Relaxed structures from a DFT study of RuCp2 adsorbed on bare Pd(111)

They can include metastable forms and reference structures, such as a clean host or a free molecule. Learned potentials proposed many of the starting structures, and made any amorphous part.

A slab (C10H10Pd64Ru), relaxed in r2SCAN+rVV10 with the first 32 atoms held:
85
Lattice="11.0037 0 0 -5.5019 9.5295 0 0 0 28" pbc="T T F"
Pd 0 1.589 5
Pd 2.751 1.589 5
Pd 5.503 1.589 5
Pd 8.254 1.589 5
Pd -1.375 3.971 5
Pd 1.375 3.971 5
Pd 4.127 3.971 5
Pd 6.878 3.971 5
Pd -2.751 6.354 5
Pd 0 6.354 5
Pd 2.751 6.354 5
Pd 5.503 6.354 5
Pd -4.127 8.736 5
Pd -1.375 8.736 5
Pd 1.375 8.736 5
Pd 4.127 8.736 5
Pd 1.375 0.794 7.246
Pd 4.127 0.794 7.246
Pd 6.878 0.794 7.246
Pd 9.629 0.794 7.246
Pd 0 3.177 7.246
Pd 2.751 3.177 7.246
Pd 5.503 3.177 7.246
Pd 8.254 3.177 7.246
Pd -1.375 5.559 7.246
Pd 1.375 5.559 7.246
Pd 4.127 5.559 7.246
Pd 6.878 5.559 7.246
Pd -2.751 7.942 7.246
Pd 0 7.942 7.246
Pd 2.751 7.942 7.246
Pd 5.503 7.942 7.246
Pd -1.37 2.382 9.479
Pd 1.385 2.379 9.475
Pd 4.133 2.38 9.474
Pd 6.88 2.381 9.476
Pd -2.745 4.762 9.48
Pd 0.004 4.762 9.48
Pd 2.756 4.77 9.483
Pd 5.508 4.772 9.489
Pd -1.371 7.147 9.477
Pd 1.387 7.141 9.486
Pd 4.132 7.146 9.491
Pd 6.875 7.139 9.489
Pd -2.745 9.526 9.475
Pd 0.007 9.526 9.478
Pd 2.762 9.527 9.485
Pd 5.502 9.526 9.482
Pd 0.026 1.6 11.731
Pd 2.773 1.578 11.739
Pd 5.519 1.579 11.743
Pd 8.264 1.597 11.735
Pd 1.384 3.949 11.733
Pd 4.142 3.934 11.721
Pd -1.36 3.966 11.744
Pd 6.902 3.953 11.738
Pd -2.721 6.343 11.737
Pd 0.004 6.343 11.737
Pd -4.085 8.743 11.721
Pd -1.356 8.728 11.743
Pd 1.374 8.739 11.726
Pd 2.748 6.324 11.764
Pd 5.532 6.334 11.778
Pd 4.149 8.765 11.76
C 4.723 6.118 14.218
C 3.295 6.338 14.211
C 5.373 7.406 14.226
C 3.065 7.761 14.24
C 4.347 8.423 14.205
H 5.211 5.155 14.28
H 2.539 5.569 14.296
H 6.438 7.585 14.269
H 2.1 8.249 14.271
H 4.515 9.489 14.292
Ru 4.166 7.21 16.034
H 5.285 5.204 17.832
H 2.61 5.54 17.85
C 4.765 6.15 17.837
C 3.347 6.327 17.848
C 5.372 7.444 17.83
H 6.431 7.648 17.82
C 3.077 7.731 17.844
H 2.101 8.189 17.849
C 4.329 8.42 17.835
H 4.463 9.491 17.826

A slab (C10H10Pd64Ru), relaxed in r2SCAN+rVV10 with the first 32 atoms held:
85
Lattice="11.0037 0 0 -5.5019 9.5295 0 0 0 28" pbc="T T F"
Pd 0 1.589 5
Pd 2.751 1.589 5
Pd 5.503 1.589 5
Pd 8.254 1.589 5
Pd -1.375 3.971 5
Pd 1.375 3.971 5
Pd 4.127 3.971 5
Pd 6.878 3.971 5
Pd -2.751 6.354 5
Pd 0 6.354 5
Pd 2.751 6.354 5
Pd 5.503 6.354 5
Pd -4.127 8.736 5
Pd -1.375 8.736 5
Pd 1.375 8.736 5
Pd 4.127 8.736 5
Pd 1.375 0.794 7.246
Pd 4.127 0.794 7.246
Pd 6.878 0.794 7.246
Pd 9.629 0.794 7.246
Pd 0 3.177 7.246
Pd 2.751 3.177 7.246
Pd 5.503 3.177 7.246
Pd 8.254 3.177 7.246
Pd -1.375 5.559 7.246
Pd 1.375 5.559 7.246
Pd 4.127 5.559 7.246
Pd 6.878 5.559 7.246
Pd -2.751 7.942 7.246
Pd 0 7.942 7.246
Pd 2.751 7.942 7.246
Pd 5.503 7.942 7.246
Pd 5.503 0 9.482
Pd 8.256 0 9.482
Pd -1.374 2.382 9.479
Pd 1.378 2.385 9.48
Pd 4.129 2.382 9.479
Pd 6.879 2.383 9.482
Pd -2.749 4.764 9.483
Pd 0.003 4.763 9.485
Pd 2.751 4.762 9.484
Pd 5.503 4.764 9.482
Pd -4.124 7.146 9.481
Pd -1.375 7.147 9.479
Pd 1.377 7.149 9.475
Pd 4.13 7.147 9.478
Pd -5.499 9.528 9.478
Pd -2.75 9.528 9.478
Pd 0.005 1.578 11.727
Pd 2.769 1.578 11.728
Pd 5.517 1.584 11.741
Pd 8.261 1.583 11.74
Pd -1.367 3.965 11.742
Pd 4.142 3.966 11.742
Pd 6.889 3.965 11.743
Pd -2.742 6.347 11.742
Pd 5.517 6.347 11.741
Pd 0.006 6.354 11.728
Pd 2.769 6.355 11.726
Pd -4.115 8.726 11.741
Pd -1.364 8.731 11.74
Pd 1.388 8.734 11.739
Pd 4.139 8.73 11.741
Pd 1.387 3.965 11.759
H 0.057 2.057 13.995
H 2.778 2.067 13.987
H 0.046 5.83 13.978
H 2.768 5.838 13.972
C 2.123 5.805 14.849
C 0.705 2.1 14.869
C 2.135 2.105 14.865
C 0.693 5.8 14.852
Ru 1.416 3.957 15.779
C 0.266 2.158 16.225
C 2.582 2.166 16.218
C 0.253 5.753 16.209
C 2.569 5.76 16.204
H 3.61 2.181 16.544
H -0.773 5.741 16.541
H 3.597 5.756 16.531
H -0.76 2.165 16.558
C 1.413 5.728 17.044
C 1.426 2.199 17.059
H 1.43 2.247 18.137
H 1.415 5.689 18.122

A slab (C10H10Pd64Ru), relaxed in rev-vdW-DF2 with the first 32 atoms held:
85
Lattice="11.0752 0 0 -5.5376 9.5914 0 0 0 28.182" pbc="T T F"
Pd 0 1.599 5.033
Pd 2.769 1.599 5.033
Pd 5.539 1.599 5.033
Pd 8.308 1.599 5.033
Pd -1.384 3.997 5.033
Pd 1.384 3.997 5.033
Pd 4.154 3.997 5.033
Pd 6.923 3.997 5.033
Pd -2.769 6.395 5.033
Pd 0 6.395 5.033
Pd 2.769 6.395 5.033
Pd 5.539 6.395 5.033
Pd -4.154 8.793 5.033
Pd -1.384 8.793 5.033
Pd 1.384 8.793 5.033
Pd 4.154 8.793 5.033
Pd 1.384 0.799 7.293
Pd 4.154 0.799 7.293
Pd 6.923 0.799 7.293
Pd 9.692 0.799 7.293
Pd 0 3.198 7.293
Pd 2.769 3.198 7.293
Pd 5.539 3.198 7.293
Pd 8.308 3.198 7.293
Pd -1.384 5.595 7.293
Pd 1.384 5.595 7.293
Pd 4.154 5.595 7.293
Pd 6.923 5.595 7.293
Pd -2.769 7.994 7.293
Pd 0 7.994 7.293
Pd 2.769 7.994 7.293
Pd 5.539 7.994 7.293
Pd 2.77 0.001 9.535
Pd 5.539 0.001 9.538
Pd 8.313 -0.001 9.545
Pd -1.385 2.4 9.539
Pd 1.387 2.397 9.535
Pd 4.154 2.399 9.535
Pd 6.92 2.399 9.537
Pd -2.769 4.797 9.54
Pd -0.002 4.796 9.539
Pd 2.767 4.803 9.542
Pd 5.538 4.806 9.546
Pd -1.386 7.197 9.537
Pd 1.387 7.191 9.543
Pd 4.151 7.195 9.549
Pd 6.915 7.19 9.545
Pd 5.531 9.59 9.543
Pd 0.013 1.611 11.804
Pd 2.778 1.595 11.811
Pd 5.544 1.597 11.814
Pd 8.309 1.609 11.806
Pd -1.382 3.996 11.814
Pd 1.38 3.981 11.803
Pd 4.158 3.972 11.793
Pd 6.933 3.988 11.809
Pd -2.754 6.391 11.809
Pd -0.009 6.389 11.805
Pd 2.751 6.373 11.834
Pd 5.556 6.389 11.839
Pd -4.126 8.804 11.792
Pd -1.378 8.791 11.814
Pd 1.374 8.8 11.794
Pd 4.169 8.815 11.838
C 3.089 6.459 14.323
C 3.053 7.906 14.343
C 4.417 8.388 14.32
H 4.835 5.021 14.423
H 2.227 5.798 14.41
C 4.477 6.048 14.375
C 5.296 7.238 14.361
H 6.383 7.274 14.426
H 2.155 8.523 14.354
H 4.731 9.429 14.4
Ru 4.042 7.229 16.163
H 2.12 8.562 17.936
H 4.78 5.073 18.01
H 2.184 5.851 17.964
C 4.421 6.099 17.991
C 3.048 6.511 17.97
C 5.237 7.278 17.99
H 6.324 7.304 18.006
C 3.014 7.944 17.952
C 4.368 8.418 17.966
H 4.679 9.459 17.959

A slab (C10H10Pd64Ru), relaxed in vdW-DF2 with the first 32 atoms held:
85
Lattice="11.5682 0 0 -5.7841 10.0183 0 0 0 29.4364" pbc="T T F"
Pd 0 1.671 5.257
Pd 2.892 1.671 5.257
Pd 5.785 1.671 5.257
Pd 8.677 1.671 5.257
Pd -1.446 4.175 5.257
Pd 1.445 4.175 5.257
Pd 4.339 4.175 5.257
Pd 7.231 4.175 5.257
Pd -2.892 6.68 5.257
Pd 0 6.68 5.257
Pd 2.892 6.68 5.257
Pd 5.785 6.68 5.257
Pd -4.339 9.184 5.257
Pd -1.446 9.184 5.257
Pd 1.445 9.184 5.257
Pd 4.339 9.184 5.257
Pd 1.445 0.835 7.618
Pd 4.339 0.835 7.618
Pd 7.231 0.835 7.618
Pd 10.123 0.835 7.618
Pd 0 3.34 7.618
Pd 2.892 3.34 7.618
Pd 5.785 3.34 7.618
Pd 8.677 3.34 7.618
Pd -1.446 5.844 7.618
Pd 1.445 5.844 7.618
Pd 4.339 5.844 7.618
Pd 7.231 5.844 7.618
Pd -2.892 8.349 7.618
Pd 0 8.349 7.618
Pd 2.892 8.349 7.618
Pd 5.785 8.349 7.618
Pd 2.89 0.001 9.963
Pd 5.781 0.001 9.961
Pd 8.676 0.001 9.962
Pd 11.565 0 9.963
Pd -1.448 2.506 9.964
Pd 1.446 2.504 9.963
Pd 4.336 2.504 9.961
Pd 7.227 2.504 9.962
Pd -2.893 5.009 9.964
Pd -0.002 5.009 9.964
Pd 2.89 5.011 9.961
Pd 5.783 5.01 9.962
Pd -1.448 7.516 9.963
Pd 1.445 7.513 9.961
Pd 4.338 7.514 9.962
Pd 7.228 7.513 9.963
Pd 0.008 1.671 12.333
Pd 2.898 1.664 12.336
Pd 5.788 1.665 12.337
Pd 8.678 1.672 12.334
Pd -1.441 4.17 12.338
Pd 1.448 4.165 12.333
Pd 4.342 4.159 12.325
Pd 7.239 4.164 12.334
Pd -2.88 6.673 12.334
Pd -0.001 6.674 12.334
Pd 2.886 6.668 12.324
Pd 5.8 6.665 12.329
Pd -4.326 9.184 12.327
Pd -1.441 9.179 12.338
Pd 1.441 9.184 12.324
Pd 4.34 9.193 12.329
H 3.559 5.384 15.431
H 6.184 6.038 15.431
C 3.962 6.384 15.431
C 5.358 6.732 15.422
C 3.2 7.605 15.418
H 2.124 7.682 15.412
C 5.459 8.167 15.419
C 4.125 8.707 15.403
H 6.374 8.739 15.401
H 3.864 9.754 15.399
Ru 4.418 7.536 17.316
H 3.5 5.44 19.233
H 6.136 6.034 19.24
C 3.926 6.43 19.216
C 5.327 6.745 19.221
C 3.193 7.665 19.203
H 2.12 7.765 19.208
C 5.46 8.175 19.209
C 4.141 8.743 19.199
H 6.387 8.725 19.22
H 3.904 9.794 19.199
